Relaxed point defects in WSi2 (I4/mmm)

Each is one defect in a periodic cell, named by the atoms that it adds and removes. Nearby atoms may have rearranged, and its site needn't be the most stable one. Unless it was free, the lattice is the bulk crystal's, which may come from another functional.

One interstitial H atom (HSi10W5), relaxed in r2SCAN with the lattice free:
16
Lattice="0 0 7.8455 4.8403 -1.6166 -11.7682 1.6137 4.8506 11.7682" pbc="T T T"
Si 4.802 -1.481 -9.191
Si 3.187 -0.003 -2.65
Si 4.803 1.62 -1.306
W 3.187 -0.003 -0.009
Si 4.78 1.607 1.28
Si 3.187 -0.003 2.611
W 1.573 1.612 3.92
W 4.79 1.613 3.919
Si 3.208 3.237 5.203
Si 6.395 3.227 5.222
Si 1.572 1.475 6.5
W 3.197 3.232 7.842
W 6.414 3.233 7.843
Si 1.593 1.618 9.145
Si 3.185 3.225 10.462
H 1.574 3.231 14.787
